Relaxed structures: Fm-3m ThP(100) on P4/mmm TiAl(110)

1 cell of ThP(100) on 1 of TiAl(110), with [01-1] along [1-10]; the film is strained by −1.9% and −4.1% in the plane and +0.8% along its normal. The learned potential PET-MAD placed the film on the substrate, for up to three pairs of terminations. DFT then relaxed up to 6 Å on each side of the interface, with the rest of the substrate held and the rest of the film rigid, and the same atoms of each slab alone.

The strained slab of Fm-3m ThP(100) alone (4 P and 4 Th atoms), relaxed in r2SCAN+rVV10:
8
Lattice="3.9686 0 0 0 4.0613 0 0 0 22.4" pbc="T T F"
P 3.956 0.007 6.677
Th 1.972 2.038 6.946
P 1.97 2.04 9.739
Th 3.954 0.009 9.767
P 3.952 0.009 12.67
Th 1.968 2.04 12.658
Th 3.955 0.007 15.476
P 1.972 2.037 15.69
